Relaxed structures: P21/c La2SiO5(010) on F-43m BAs(110)

2 cells of La2SiO5(010) on 8 of BAs(110), with [100] along [001]; the film is strained by +3.3% and +1.5% in the plane and −3.1% along its normal. The learned potential PET-MAD placed the film on the substrate, for up to three pairs of terminations. DFT then relaxed up to 6 Å on each side of the interface, with the rest of the substrate held and the rest of the film rigid, and the same atoms of each slab alone.

The strained slab of P21/c La2SiO5(010) alone (40 La, 100 O and 20 Si atoms), relaxed in r2SCAN+rVV10:
160
Lattice="0 9.5609 0 -13.5212 -4.7805 0 0 0 32" pbc="T T F"
O -7.297 -2.427 7.018
O -0.537 -0.036 7.018
O -9.772 1.1 7.813
O -13.303 2.153 7.792
La -8.009 2.579 7.845
O -3.011 3.49 7.813
O -6.543 4.542 7.792
La -1.248 4.969 7.846
La -8.922 -1.089 8.086
La -2.162 1.301 8.086
Si -6.848 6.106 8.156
Si -0.087 8.496 8.156
O -7.117 0.426 8.276
O -0.358 2.816 8.279
O -11.196 -1.972 8.537
O -4.435 0.418 8.537
O -12.299 4.157 9.118
O -5.538 6.546 9.117
O -8.113 6.189 9.223
O -1.352 8.579 9.223
Si -12.622 -1.71 9.296
Si -5.862 0.679 9.295
La -11.324 1.858 9.395
La -4.564 4.248 9.395
O -9.339 3.41 9.497
O -2.578 5.8 9.498
O -12.922 -0.116 9.67
O -6.163 2.273 9.67
La -10.409 5.677 9.893
La -3.648 8.067 9.892
O -9.243 -1.446 10.523
O -2.483 0.944 10.523
O -12.631 -2.673 10.607
O -5.873 -0.285 10.604
La -6.955 6.87 11.339
La -0.194 9.26 11.339
O -9.7 1.093 11.369
O -12.762 2.24 11.437
La -7.842 3.049 11.419
O -2.94 3.483 11.369
O -6.001 4.63 11.436
La -1.082 5.439 11.419
Si -9.374 -0.457 11.789
Si -2.613 1.933 11.789
O -8.793 5.343 11.856
O -2.033 7.733 11.856
O -11.348 5.119 12.097
O -4.588 7.51 12.097
O -7.999 -0.663 12.65
O -1.238 1.727 12.65
O -10.558 -0.864 12.877
O -3.798 1.526 12.877
Si -9.959 4.992 12.954
Si -3.198 7.382 12.954
O -13.335 -0.151 13.258
La -11.461 1.436 13.278
O -6.574 2.24 13.258
O -9.66 3.417 13.338
La -4.701 3.826 13.278
O -2.9 5.807 13.338
La -12.402 -2.434 13.422
La -5.641 -0.044 13.422
O -13.413 4.795 14.145
O -6.652 7.186 14.145
O -10.03 5.99 14.218
O -3.27 8.381 14.218
La -9.021 -1.24 14.94
La -2.26 1.151 14.94
O -13.042 2.222 15.023
O -6.282 4.612 15.023
O -9.954 1.046 15.104
La -8.081 2.63 15.084
O -3.193 3.436 15.104
La -1.32 5.021 15.084
Si -13.34 3.797 15.409
Si -6.579 6.187 15.409
O -7.177 0.33 15.484
O -0.417 2.72 15.484
O -11.378 -1.857 15.71
O -4.618 0.533 15.71
O -7.956 6.347 16.286
O -1.196 8.738 16.286
O -12.157 4.157 16.51
O -5.396 6.547 16.51
Si -12.757 -1.699 16.587
Si -5.996 0.691 16.587
La -11.253 1.855 16.91
O -9.38 3.443 16.891
La -4.492 4.246 16.91
O -2.62 5.833 16.891
O -13.055 -0.124 16.971
O -6.295 2.267 16.971
La -10.314 5.724 17.053
La -3.554 8.115 17.053
O -9.305 -1.502 17.776
O -2.544 0.889 17.776
O -12.685 -2.697 17.851
O -5.924 -0.307 17.851
La -6.934 6.921 18.574
La -0.173 9.311 18.574
O -9.676 1.071 18.657
O -12.761 2.246 18.736
La -7.872 3.05 18.717
O -2.915 3.462 18.657
O -6 4.636 18.736
La -1.112 5.441 18.717
Si -9.377 -0.504 19.041
Si -2.616 1.886 19.041
O -8.778 5.353 19.116
O -2.018 7.743 19.116
O -11.337 5.151 19.345
O -4.577 7.541 19.345
O -7.989 -0.628 19.898
O -1.229 1.762 19.898
O -10.542 -0.854 20.134
O -3.781 1.536 20.134
Si -9.961 4.947 20.203
Si -3.2 7.337 20.203
O -13.34 -0.142 20.562
La -11.497 1.444 20.571
O -6.58 2.248 20.562
O -9.623 3.402 20.616
La -4.736 3.835 20.571
O -2.862 5.792 20.616
La -12.386 -2.378 20.653
La -5.625 0.012 20.653
O -13.445 4.781 21.41
O -6.685 7.171 21.41
O -10.09 5.939 21.461
O -3.33 8.329 21.461
La -8.933 -1.178 22.115
La -2.173 1.212 22.115
O -13.148 2.218 22.343
O -6.387 4.608 22.343
O -10.034 1.093 22.493
O -3.274 3.483 22.493
La -8.012 2.644 22.604
La -1.251 5.034 22.604
Si -13.464 3.811 22.715
Si -6.703 6.202 22.715
O -11.228 -1.698 22.767
O -4.467 0.692 22.767
O -7.04 0.34 22.864
O -0.279 2.73 22.864
O -8.143 6.446 23.449
O -1.383 8.836 23.449
O -12.219 4.062 23.744
O -5.459 6.452 23.744
Si -12.494 -1.619 23.833
Si -5.734 0.771 23.833
La -10.415 5.57 23.896
La -3.654 7.961 23.896
O -12.8 -0.061 24.198
La -11.317 1.901 24.187
O -6.04 2.329 24.198
O -9.565 3.368 24.203
La -4.557 4.292 24.187
O -2.804 5.759 24.203
O -12.051 -2.658 24.96
O -5.291 -0.268 24.96
